Relaxed structures from a DFT study of gaseous SiHF; name: fluorosilylene

They can include metastable forms and fragments. An ion may have rearranged or come apart. Learned potentials proposed many of the starting structures.

The neutral form of SiHF (1 F, 1 H and 1 Si atoms, singlet), relaxed in ωB97X-D3(BJ):
3
pbc="F F F"
Si -0.561 -0.197 -0.37
H -0.471 0.488 0.999
F 1.032 -0.291 -0.629

The cation of SiHF (1 F, 1 H and 1 Si atoms, charge +1, doublet), relaxed in ωB97X-D3(BJ):
3
pbc="F F F"
Si -0.464 -0.14 -0.27
H -0.496 0.538 1.08
F 0.96 -0.397 -0.81

The anion of SiHF (1 F, 1 H and 1 Si atoms, charge -1, doublet), relaxed in ωB97X-D3(BJ):
3
pbc="F F F"
Si -0.6 -0.207 -0.357
H -0.469 0.494 1.029
F 1.07 -0.287 -0.672
